Relaxed structures: In0.1875Ga0.8125As/Al0.5625Ga0.4375As0.875Sb0.125 on GaAs(001)

Each layer is strained to the substrate's lattice, and an alloy is one quasirandom cell.

A superlattice of the two layers (Al15As45Ga29In4Sb3), relaxed in r2SCAN:
96
Lattice="7.9917 0 0 0 7.9917 0 0 0 34.7854" pbc="T T T"
Ga 0.001 3.999 0.713
Ga 3.998 4.007 0.694
Ga 3.972 7.976 0.736
In 0.028 0 0.763
As 2.022 4.004 2.142
As 5.974 4 2.138
As 5.883 7.988 2.226
As 2.115 7.987 2.277
Ga 2.056 2.03 3.612
Ga 5.938 2.016 3.597
Ga 2.052 5.965 3.624
Ga 5.94 5.977 3.604
As 7.989 2.004 4.909
As 7.988 5.99 4.919
As 4 2.016 5.119
As 4.001 5.979 5.123
In 0.001 0.004 6.544
Ga 3.997 0.002 6.557
Ga 3.999 3.996 6.556
In 7.99 3.994 6.553
As 2.09 0.002 8.089
As 5.903 0.002 8.088
As 2.105 3.997 8.069
As 5.888 3.997 8.067
Ga 2.055 2.013 9.494
Ga 5.938 2.016 9.488
Ga 2.054 5.981 9.493
Ga 5.939 5.979 9.487
As 7.989 2.092 10.818
As 7.989 5.904 10.82
As 4.001 2.001 10.986
As 4.001 5.994 10.984
In 7.975 0.003 12.34
Ga 0 3.997 12.347
Ga 4.007 0.001 12.401
Ga 3.997 3.998 12.408
As 1.986 3.997 13.81
As 6.006 3.998 13.816
As 2.072 0.003 13.85
As 5.915 0.003 13.905
Ga 2.008 1.992 15.24
Ga 2.008 6.004 15.236
Ga 5.982 2.02 15.279
Ga 5.984 5.977 15.278
As 0.019 1.98 16.671
As 3.975 2.005 16.698
As 0.021 6.016 16.664
As 3.974 5.993 16.692
Al 0.104 4.002 18.041
Al 3.89 4.003 18.091
Al 0.005 7.989 18.125
Ga 3.99 7.991 18.134
As 6.001 0.002 19.565
As 1.981 4.002 19.594
Sb 6.007 3.998 19.575
As 1.989 7.99 19.568
Al 1.984 1.987 21.002
Al 1.994 6.009 21.018
Al 6.003 1.898 21.09
Ga 5.996 6.084 21.089
As 3.975 1.987 22.433
As 0.017 1.983 22.481
As 0.016 6.009 22.485
As 3.979 6.007 22.474
Ga 3.984 0.021 23.877
Al 3.995 3.975 23.865
Al 7.99 3.996 23.901
Ga 0.012 7.99 23.917
As 2.016 0.024 25.302
As 5.975 0.016 25.307
As 2.015 3.975 25.308
As 5.974 3.974 25.309
Ga 2.069 6.016 26.671
Ga 5.907 5.994 26.699
Al 2.002 1.98 26.755
Ga 5.989 1.992 26.777
As 0.019 1.962 28.198
As 3.979 1.968 28.194
Sb 0.008 6.008 28.213
As 3.973 6.019 28.183
Al 3.903 3.995 29.552
Ga 3.996 -0.001 29.68
Al 0.11 3.879 29.682
Al 0 0.095 29.777
As 2.052 3.974 31.136
Sb 5.956 3.973 31.127
As 2.019 0.017 31.165
As 5.975 0.023 31.174
Al 2.043 2.007 32.6
Al 2.017 5.981 32.56
Ga 5.985 6.058 32.643
Al 5.955 1.919 32.702
As 0.026 2.071 33.993
As 0.028 5.925 33.988
As 3.971 1.975 34.108
As 3.978 6.011 34.053
